Crystal record: YZrSbO6 (P-31m)

YZrSbO6 was derived from LaZrSbO6 (P312; itself a constructed crystal) by replacing La by Y, then rearranging the Zr and Sb atoms into a pattern of space group P-31m.

Structure relaxed by HSE06 in the program VASP. Relaxed separately: r2SCAN (VASP) and the machine-learned potential MACE-MPA-0.

Computing times, on virtual CPUs of a shared Intel Xeon server
Method | k-points | One run
HSE06 (VASP) | 4×4×2 | 33 min on 16 CPUs
r2SCAN (VASP) | 5×5×2 | 3.6 min on 2 CPUs
rSCAN (VASP) | 5×5×2 | 6.2 min on 1 CPU
v2-sregTM (VASP) | 5×5×2 | 4.4 min on 1 CPU
HSE12 (VASP) | 3×3×1 | 6.2 min on 6 CPUs
HSE06+BSE (VASP) | 5×5×3 | 17 min on 16 CPUs
MACE-MPA-0 | n/a | under 1 s on 1 CPU
One run is the wall time to compute the 18-atom cell from scratch, at fixed geometry with those k-points, plus any analysis of its bands, orbitals and charges, which differs between methods. Semilocal runs correct the energies, forces and stresses of HSE06 (VASP) for a coarse k-mesh, and a single run's time leaves them out. The time of a method with +BSE in its name includes its semilocal bands and screening, but not the run whose gap it borrows.

Spin-orbit coupling is left out of the properties listed below, though the crystal holds Sb. The HSE06 k-mesh is coarse, which can put its gap about 0.05 eV off.

The crystal is trigonal (P-31m). Its primitive cell in POSCAR format:
YZrSbO6
1.0
5.3465 0 0
-2.6732 4.6302 0
0 0 9.7786
O Zr Sb Y
12 2 2 2
Direct
0.354 0.0136 0.1343
0.3719 0.0136 0.642
0.0068 0.3607 0.1343
0.0068 0.3787 0.642
0.6596 0.6664 0.1343
0.6416 0.6484 0.642
0.0068 0.6664 0.3657
0.0068 0.6484 0.858
0.6596 0.0136 0.3657
0.6416 0.0136 0.858
0.354 0.3607 0.3657
0.3719 0.3787 0.858
0.3401 0.6802 0.25
0.6734 0.3469 0.25
0.3401 0.6802 0.75
0.6734 0.3469 0.75
0.0068 0.0136 0.0185
0.0068 0.0136 0.4815

Property | HSE06 | r2SCAN | MACE-MPA-0
Band gap (eV) | 3.64 | 2.48 | n/a
Formation energy (eV/atom) | −2.813 | −2.964 | −2.798
Volume per atom (Å³) | 13.45 | 13.48 | 14.04
Bulk modulus (GPa) | n/a | n/a | 113

In HSE06 the gap is direct in this ordered cell; the valence edge is mainly O p; the conduction edge is mainly Sb s and O p. Excitons were added by the Bethe-Salpeter equation (HSE06+BSE, in VASP), on r2SCAN bands moved rigidly to the gap of HSE06. The equation's k-mesh and limited bands can put its refractive index 5% off, or 10% near the absorption edge. HSE06's gap is often 1 to 3 eV too narrow in a wide-gap crystal, and about 1 eV in a thin film, which puts the excitons too low by as much, and an index up to 15% too high. In HSE06+BSE, the mean refractive index at 589 nm is 2.02.

At 0 K, MACE-MPA-0 finds no imaginary vibration in a supercell of 72 atoms. In HSE06 another ordering, of space group P-31c, lies 21 meV/atom lower.